Relaxed structures: bilayer Pb5S2I6

The layers stand free in vacuum.

One layer alone (6 I, 5 Pb and 2 S atoms), relaxed in r2SCAN+rVV10:
13
Lattice="4.4602 0 0 -2.2301 15.3663 0 0 0 29.16" pbc="T T F"
I 2.23 14.882 15.136
I 2.23 4.118 15.753
Pb 0 12.381 16.247
I 0 7.906 16.711
Pb 2.23 0.999 17.034
S 2.23 11.201 17.475
Pb 0 4.897 17.937
S 0 13.953 18.412
Pb 2.23 8.79 18.851
I 0 1.887 19.169
Pb 2.23 12.773 19.639
I 2.23 5.667 20.125
I 0 10.268 20.749
